Relaxed point defects in P2Si2H7 (P-1)

Each is one defect in a periodic cell, named by the atoms that it adds and removes. Nearby atoms may have rearranged, and its site needn't be the most stable one. Unless it was free, the lattice is the bulk crystal's, which may come from another functional.

One Si vacancy (H56P16Si15), relaxed in r2SCAN:
87
Lattice="8.6047 -7.5691 1.355 -3.1478 -11.5781 1.0826 3.1819 15.0781 -12.616" pbc="T T T"
H 3.935 11.987 -11.203
H 1.727 5.832 -10.916
H 1.258 6.408 -10.863
P 5.935 8.394 -10.841
H 5.877 9.813 -10.736
H 7.607 5.356 -10.385
P 4.349 2.502 -10.29
H 4.209 3.914 -10.19
H 5.805 -0.482 -9.78
P 9.579 1.622 -9.798
H 9.355 3.027 -9.765
P 2.437 9.262 -9.465
P 7.849 -4.19 -9.357
H 7.761 -2.769 -9.34
H 2.466 7.854 -9.277
Si 7.188 5.916 -9.077
P 0.739 3.27 -9.049
Si 0.482 1.039 -8.812
H 5.779 5.53 -8.81
P 5.839 2.347 -8.626
Si 5.572 0.109 -8.439
P 4.259 -3.415 -8.088
H 4.198 -0.228 -7.988
H 8.064 5.394 -8.002
H 1.422 0.545 -7.78
H 6.561 -0.425 -7.475
H 7.691 -6.858 -7.069
H 3.138 2.191 -7.006
H 4.23 4.351 -6.957
Si 4.449 2.883 -6.938
H 8.312 1.166 -6.594
H 1.563 -3.735 -6.47
Si 9.517 2.024 -6.477
Si 2.839 -2.977 -6.397
H 2.55 -1.522 -6.405
H 6.64 -4.428 -6.063
Si 7.957 -3.746 -6.009
H 7.751 -2.276 -6.037
H 1.603 5.929 -5.876
H 5.13 2.502 -5.673
H 5.967 -8.128 -5.454
H -0.023 0.116 -5.427
H 3.538 -3.334 -5.135
H 5.104 -0.785 -5.006
H 8.641 -4.118 -4.744
H 2.475 4.013 -4.675
H 3.538 -6.6 -4.465
H 0.941 -1.723 -4.175
Si 0.676 -0.264 -4.172
H 7.033 -9.827 -4.094
H 1.964 0.47 -4.098
H 6.064 -2.61 -3.734
Si 5.798 -1.15 -3.744
H 7.086 -0.417 -3.671
Si -0.863 -6.093 -3.55
H 0.461 -5.429 -3.466
H 4.453 -8.427 -3.162
Si 4.223 -6.962 -3.198
H 5.527 -6.256 -3.137
H 2.149 -3.675 -2.697
H 0.982 2.781 -2.695
H -0.652 -3.004 -2.554
H 7.378 -4.618 -2.339
H 0.567 -9.489 -2.156
P 4.383 -0.682 -2.055
H 4.477 -3.852 -2.03
Si 3.079 -4.201 -1.671
H 5.569 -10.406 -1.609
P 2.824 -6.441 -1.513
H 2.862 -9.631 -1.377
Si 8.152 -5.144 -1.189
Si 1.456 -10.014 -1.093
P 7.876 -7.387 -1.113
H 0.739 -1.545 -0.927
P 0.744 -0.126 -0.813
Si 6.604 -10.922 -0.683
P 6.376 -13.162 -0.474
H -0.546 -7.139 -0.297
H 2.752 -3.616 -0.347
P -0.703 -5.728 -0.194
H 4.389 -8.043 0.073
H 1.054 -9.45 0.22
P 4.302 -6.624 0.156
H 2.84 -13.849 0.596
P 2.71 -12.436 0.704
H 6.425 -10.322 0.662
H 4.483 -16.14 1.154
